Relaxed structures from a DFT study of one Mo atom on free-standing monolayer 1H-MoTe2 with O in place of one Te of the upper face

They can include metastable forms and reference structures, such as a clean host or a free molecule. Learned potentials proposed many of the starting structures, and made any amorphous part.

A slab (Mo22OTe41, net moment 2 μB), relaxed in r2SCAN+rVV10:
64
Lattice="15.928 3.0653 0 -10.6187 12.2614 0 0 0 18" pbc="T T F"
Te 5.237 15.271 6.667
Te -1.791 3.03 6.943
Te 12.333 3.045 6.914
Te 3.51 12.193 6.918
Te 8.829 3.045 6.992
Te 5.33 3.082 6.983
Te -3.554 6.096 7.007
Te 0.001 6.064 6.997
Te 3.539 6.106 7.006
Te 7.063 6.137 7.022
Te 10.587 6.125 6.989
Te 1.754 9.136 7.004
Te -5.333 9.177 6.986
Te -1.792 9.151 7.005
Te 5.299 9.178 7.003
Te 8.817 9.205 7.023
Te -3.529 12.23 6.958
Te -0.022 12.212 6.95
Te 7.043 12.26 6.97
Te 1.813 2.952 7.081
Te -7.094 12.292 7.056
Mo 14.189 3.976 8.639
Mo 1.766 13.257 8.713
Mo 5.207 13.372 8.651
Mo 1.473 0.759 8.755
Mo 5.428 1.067 8.778
Mo -0.038 4.009 8.777
Mo 3.619 4.101 8.82
Mo 7.082 4.081 8.802
Mo 10.618 4.066 8.765
Mo -5.318 7.146 8.801
Mo -1.769 7.097 8.793
Mo 1.759 7.091 8.806
Mo 12.381 7.088 8.78
Mo 5.281 7.157 8.817
Mo 8.839 7.152 8.807
Mo -7.104 10.185 8.781
Mo -3.573 10.206 8.787
Mo -0.01 10.194 8.777
Mo 3.526 10.204 8.78
Mo 7.028 10.252 8.798
Mo -1.763 13.236 8.77
O 5.089 15.222 9.663
Te -1.76 2.902 10.533
Te 1.742 2.899 10.528
Te 12.447 3.03 10.506
Te -7.056 12.272 10.518
Te 3.539 12.308 10.526
Te 8.871 3.032 10.567
Te 5.352 3.064 10.622
Te -0.013 6.042 10.588
Te -3.546 6.074 10.579
Te 3.527 6.114 10.632
Te 7.072 6.13 10.599
Te 10.613 6.095 10.583
Te -5.337 9.185 10.592
Te -1.784 9.163 10.567
Te 1.754 9.169 10.576
Te 5.281 9.21 10.603
Te 8.815 9.219 10.588
Te -3.507 12.236 10.599
Te 0.025 12.247 10.554
Te 6.958 12.4 10.573
Mo -9.71 12.268 11.333

A slab (Mo22OTe41, net moment 2 μB), relaxed in r2SCAN+rVV10:
64
Lattice="15.928 3.0653 0 -10.6187 12.2614 0 0 0 18" pbc="T T F"
Te 5.183 15.233 6.954
Te 12.206 2.965 7.174
Te 3.378 12.155 7.166
Te 5.365 3.097 7.332
Te 1.864 3.162 7.337
Te 0.039 6.249 7.26
Te -5.162 9.105 7.26
Te 5.355 9.243 7.348
Te -0.067 12.205 7.309
Te -6.937 12.255 7.329
Te -1.666 2.964 7.396
Te 8.825 3.064 7.386
Te -3.471 6.081 7.378
Te 10.657 6.129 7.357
Te 3.584 6.175 7.387
Te 7.105 6.17 7.396
Te -1.73 9.175 7.369
Te 1.803 9.192 7.364
Te 8.888 9.219 7.389
Te -3.52 12.229 7.367
Te 7.068 12.363 7.396
Mo 0.317 1.716 8.991
Mo 13.964 3.702 8.997
Mo -8.951 11.639 8.991
Mo 4.898 13.279 8.996
Mo 10.669 4.064 9.132
Mo 0.121 4.372 9.123
Mo -6.749 10.133 9.121
Mo 3.576 10.28 9.133
Mo 1.711 13.236 9.081
Mo 5.406 1.107 9.154
Mo -3.489 4.029 9.151
Mo 3.68 4.116 9.161
Mo 7.08 4.112 9.176
Mo -1.699 7.131 9.164
Mo -5.233 7.154 9.164
Mo 1.762 7.179 9.164
Mo 5.332 7.241 9.175
Mo 8.911 7.158 9.172
Mo -3.511 10.158 9.16
Mo 0.034 10.22 9.151
Mo 7.09 10.256 9.154
Mo -1.75 13.241 9.152
O 5.083 15.174 9.962
Te -1.6 2.858 10.784
Te 1.822 3.015 10.848
Te 7.012 12.478 10.785
Te 8.872 3.06 10.928
Te -3.467 6.066 10.946
Te 1.822 9.224 10.942
Te 8.879 9.237 10.943
Te -3.523 12.235 10.95
Te -7.076 12.292 10.85
Te 12.364 2.967 10.979
Te 5.356 3.083 11.003
Te 10.685 6.1 10.953
Te 0.044 6.206 11.046
Te 3.571 6.161 10.95
Te 7.107 6.173 10.959
Te -5.197 9.133 11.041
Te -1.722 9.183 10.953
Te 5.341 9.285 10.966
Te -0.005 12.24 10.951
Te 3.46 12.293 10.984

A slab (Mo22OTe41, net moment 2 μB), relaxed in r2SCAN+rVV10:
64
Lattice="15.928 3.0653 0 -10.6187 12.2614 0 0 0 18" pbc="T T F"
Te 11.827 2.974 6.763
Te -10.28 12.281 7.041
Te -0.162 12.156 7.214
Te 10.59 6.197 7.335
Te -6.91 12.244 7.286
Te 7.151 12.269 7.276
Te 3.542 12.507 7.321
Te 5.261 3.088 7.414
Te 8.686 3.057 7.374
Te -3.507 6.08 7.404
Te -0.006 6.118 7.367
Te 3.521 6.139 7.42
Te 7.024 6.159 7.391
Te -5.272 9.163 7.358
Te -1.782 9.151 7.395
Te 1.775 9.232 7.367
Te 8.832 9.218 7.391
Te 5.29 9.268 7.358
Te -3.567 12.239 7.361
Te 1.75 3.069 7.523
Te -1.806 2.81 7.588
Mo 13.913 2.965 8.325
Mo 10.613 4.102 9.019
Mo 1.458 13.3 8.991
Mo 1.992 0.833 9.139
Mo -7.039 10.225 9.136
Mo -0.01 10.253 9.148
Mo 3.541 10.34 9.117
Mo -1.784 13.219 9.129
Mo 5.556 13.464 9.053
Mo 3.557 4.107 9.241
Mo 7.012 4.118 9.206
Mo -5.29 7.148 9.173
Mo -1.741 7.121 9.202
Mo 12.318 7.129 9.222
Mo 1.745 7.185 9.183
Mo 5.286 7.233 9.184
Mo 8.815 7.152 9.165
Mo -3.547 10.216 9.173
Mo 7.056 10.305 9.157
Mo -5.287 13.281 9.195
Mo -0.089 4.202 9.263
Mo -0.602 1.391 9.694
O -10.107 12.16 10.191
Te 12.562 3.158 10.657
Te 3.549 12.538 10.721
Te 1.719 2.958 10.935
Te 8.897 3.064 10.878
Te 10.57 6.074 10.936
Te 8.818 9.222 10.941
Te 1.803 9.296 10.927
Te 5.268 9.322 10.946
Te 5.308 3.064 11.03
Te -3.553 6.138 10.993
Te 3.525 6.188 10.992
Te 7.04 6.183 10.985
Te -5.305 9.185 10.963
Te -1.757 9.204 10.957
Te -6.989 12.2 11.036
Te -3.515 12.257 10.977
Te -0.019 12.278 10.976
Te 7.084 12.354 10.974
Te 0.028 6.206 11.056
Te -1.808 3.226 11.237

A slab (Mo22OTe41), relaxed in r2SCAN+rVV10:
64
Lattice="15.928 3.0653 0 -10.6187 12.2614 0 0 0 18" pbc="T T F"
Te -10.563 12.209 6.969
Te -6.915 12.135 7.121
Te 8.701 2.955 7.231
Te -1.747 3.272 7.227
Te -3.503 6.262 7.243
Te 12.314 2.934 7.305
Te 5.261 3.031 7.331
Te 3.539 6.111 7.348
Te 0.047 6.291 7.257
Te -5.279 9.126 7.302
Te 8.889 9.131 7.332
Te -1.741 9.217 7.329
Te 5.345 9.166 7.349
Te -3.554 12.199 7.337
Te -0.053 12.225 7.304
Te 7.114 12.208 7.316
Te 1.704 2.953 7.372
Te 10.716 6.038 7.431
Te 7.096 6.086 7.366
Te 1.834 9.248 7.382
Te 3.625 12.301 7.361
Mo 1.962 0.623 8.953
Mo -0.319 1.743 8.975
Mo 10.366 3.774 9.121
Mo 3.513 4.048 9.121
Mo 7.054 4.005 9.135
Mo -3.428 4.418 9.131
Mo -0.045 4.394 9.114
Mo 12.747 4.898 9.086
Mo -5.273 7.11 9.133
Mo 5.313 7.116 9.148
Mo 8.877 7.115 9.141
Mo -1.738 7.188 9.14
Mo 1.786 7.165 9.148
Mo -7.009 10.201 9.07
Mo -3.545 10.152 9.125
Mo -0.011 10.232 9.143
Mo 7.136 10.166 9.128
Mo -5.377 13.219 9.096
Mo 1.709 13.152 9.116
Mo -1.831 13.255 9.132
Mo 5.443 13.441 9.056
Mo 3.637 10.246 9.151
O -10.363 12.218 9.93
Te 1.646 2.865 10.753
Te 10.738 6.022 10.82
Te 12.379 2.949 10.887
Te 5.238 2.999 10.911
Te 3.534 6.083 10.933
Te 7.102 6.075 10.922
Te 8.886 9.146 10.94
Te -5.323 9.16 10.917
Te -1.756 9.222 10.945
Te 5.36 9.18 10.942
Te 1.83 9.253 10.919
Te -3.598 12.207 10.904
Te 7.099 12.289 10.878
Te 3.664 12.389 10.878
Te 8.713 2.953 11.031
Te -1.704 3.158 10.959
Te -3.505 6.255 11.031
Te 0.037 6.257 11.017
Te -7.076 12.156 10.966
Te -0.043 12.242 10.957

A slab (Mo22OTe41, net moment 4 μB), relaxed in r2SCAN+rVV10:
64
Lattice="15.928 3.0653 0 -10.6187 12.2614 0 0 0 18" pbc="T T F"
Te 5.234 15.274 6.527
Te -1.785 3.024 6.836
Te 12.362 3.055 6.841
Te 0.004 6.099 6.846
Te 3.525 12.225 6.839
Te 7.042 12.264 6.839
Te 1.816 3.009 6.869
Te 5.342 3.072 6.852
Te 8.852 3.053 6.885
Te -3.546 6.108 6.879
Te 3.549 6.123 6.863
Te 7.077 6.129 6.894
Te 10.602 6.128 6.87
Te -5.319 9.193 6.851
Te -1.777 9.176 6.88
Te 1.766 9.166 6.875
Te 5.308 9.182 6.863
Te 8.831 9.204 6.888
Te -3.525 12.249 6.857
Te -0.006 12.238 6.854
Te -7.086 12.308 6.87
Mo 1.507 0.854 8.531
Mo 14.262 3.971 8.543
Mo 5.262 13.419 8.545
Mo -0.007 4.04 8.617
Mo -7.11 10.217 8.622
Mo 1.772 13.27 8.64
Mo 5.372 1.057 8.656
Mo 3.608 4.094 8.658
Mo 7.087 4.077 8.681
Mo 10.63 4.09 8.66
Mo -1.758 7.115 8.66
Mo 1.766 7.111 8.662
Mo 12.388 7.105 8.658
Mo -5.316 7.16 8.667
Mo 5.294 7.16 8.678
Mo 8.85 7.156 8.68
Mo -3.562 10.215 8.662
Mo 0.005 10.21 8.664
Mo 3.55 10.2 8.654
Mo 7.038 10.244 8.664
Mo -1.755 13.252 8.669
O 5.253 15.288 9.572
Te -1.718 2.939 10.403
Te 1.753 2.922 10.355
Te 12.47 3.048 10.437
Te -3.537 6.099 10.449
Te 0.003 6.057 10.447
Te -5.352 9.216 10.449
Te -1.778 9.172 10.445
Te 1.771 9.17 10.449
Te -7.188 12.303 10.355
Te 3.565 12.307 10.435
Te 7 12.37 10.411
Te 8.871 3.047 10.46
Te 5.322 3.058 10.484
Te 3.531 6.107 10.474
Te 7.076 6.13 10.469
Te 10.623 6.124 10.473
Te 5.303 9.2 10.476
Te 8.828 9.225 10.459
Te -3.54 12.248 10.471
Te 0.016 12.248 10.461
Mo 4.691 14.898 11.473

A slab (Mo22OTe41, net moment 4 μB), relaxed in r2SCAN+rVV10:
64
Lattice="15.928 3.0653 0 -10.6187 12.2614 0 0 0 18" pbc="T T F"
Mo 3.35 14.19 6.05
Te 0.028 0.009 7.889
Te 1.802 3.033 8.314
Te -1.762 3.051 8.286
Te 5.335 3.073 8.34
Te 8.862 3.076 8.35
Te 12.406 3.1 8.284
Te -3.53 6.123 8.338
Te 0.017 6.127 8.314
Te 10.61 6.145 8.331
Te -5.297 9.195 8.31
Te -1.758 9.193 8.341
Te 1.788 9.182 8.341
Te 5.318 9.169 8.334
Te 8.848 9.203 8.347
Te 3.579 12.245 8.282
Te -7.08 12.29 8.309
Te -3.534 12.269 8.343
Te 0.003 12.259 8.298
Te 7.071 12.263 8.286
Te 3.552 6.113 8.359
Te 7.089 6.128 8.367
Mo 1.602 0.912 10.025
Mo 14.362 3.981 9.97
Mo 5.319 13.502 9.968
Mo 5.303 1.04 10.128
Mo 0.013 4.059 10.083
Mo 3.556 4.05 10.136
Mo 10.644 4.114 10.136
Mo -1.747 7.135 10.125
Mo 1.77 7.135 10.139
Mo 12.399 7.12 10.113
Mo -5.303 7.166 10.129
Mo -7.088 10.229 10.078
Mo -3.545 10.217 10.125
Mo 0.023 10.233 10.121
Mo 3.575 10.209 10.132
Mo 7.054 10.239 10.119
Mo -1.74 13.283 10.128
Mo 1.801 13.294 10.059
Mo 7.094 4.079 10.157
Mo 5.316 7.148 10.157
Mo 8.862 7.164 10.152
O -10.606 12.26 10.92
Te -1.708 2.934 11.845
Te 12.543 3.079 11.838
Te 3.63 12.37 11.837
Te 6.999 12.379 11.844
Te 1.728 2.942 11.872
Te 5.314 3.051 11.95
Te 8.897 3.061 11.935
Te -3.523 6.108 11.911
Te 0.006 6.079 11.917
Te 3.532 6.098 11.937
Te 10.646 6.135 11.942
Te -5.336 9.218 11.912
Te -1.756 9.196 11.909
Te 1.79 9.205 11.922
Te 5.318 9.21 11.944
Te 8.839 9.237 11.925
Te -7.186 12.272 11.868
Te -3.538 12.265 11.917
Te 0.061 12.286 11.903
Te 7.095 6.13 11.95

A slab (Mo21OTe41), relaxed in r2SCAN+rVV10:
63
Lattice="15.928 3.0653 0 -10.6187 12.2614 0 0 0 18" pbc="T T F"
Te 5.123 15.16 6.793
Te 12.196 2.962 7.105
Te 1.894 3.311 7.14
Te 0.027 6.264 7.237
Te -1.618 2.951 7.282
Te -3.497 6.117 7.341
Te 10.662 6.136 7.321
Te 3.61 6.224 7.339
Te 1.793 9.213 7.335
Te -0.068 12.198 7.293
Te 3.512 12.195 7.275
Te 5.342 3.025 7.381
Te 8.816 3.053 7.353
Te 7.118 6.148 7.37
Te -5.34 9.246 7.422
Te -1.805 9.198 7.39
Te 5.381 9.23 7.363
Te 8.879 9.236 7.403
Te -3.613 12.249 7.39
Te 7.106 12.351 7.407
Te -7.413 12.485 7.799
Mo 0.478 1.624 8.734
Mo 14.037 3.717 8.864
Mo 0.176 4.297 9.022
Mo 1.72 13.268 9.035
Mo 5.19 13.428 9.006
Mo -3.443 4.032 9.08
Mo 10.679 4.058 9.081
Mo 3.641 4.176 9.118
Mo -1.72 7.111 9.144
Mo 1.778 7.179 9.13
Mo 0.02 10.208 9.138
Mo 3.571 10.213 9.131
Mo -1.765 13.25 9.136
Mo 7.091 4.107 9.168
Mo -5.236 7.149 9.175
Mo 8.907 7.146 9.155
Mo 5.363 7.195 9.171
Mo -3.554 10.232 9.209
Mo 7.084 10.278 9.188
Mo 5.372 1.043 9.278
Mo -7.056 10.231 9.294
O 5.119 15.265 9.811
Te -1.523 2.816 10.642
Te 1.878 2.831 10.723
Te 12.436 2.995 10.89
Te 8.906 3.062 10.905
Te -3.456 6.035 10.927
Te 10.737 6.094 10.893
Te 3.558 6.17 10.947
Te -1.74 9.166 10.941
Te 1.801 9.214 10.937
Te 8.887 9.217 10.949
Te 0.029 12.252 10.913
Te 3.533 12.336 10.858
Te 6.947 12.418 10.935
Te 5.338 3.112 10.997
Te 0.061 6.125 10.973
Te 7.137 6.156 10.964
Te -5.269 9.159 11.033
Te 5.333 9.239 10.972
Te -3.466 12.258 11.025
Te -6.893 12.199 11.207
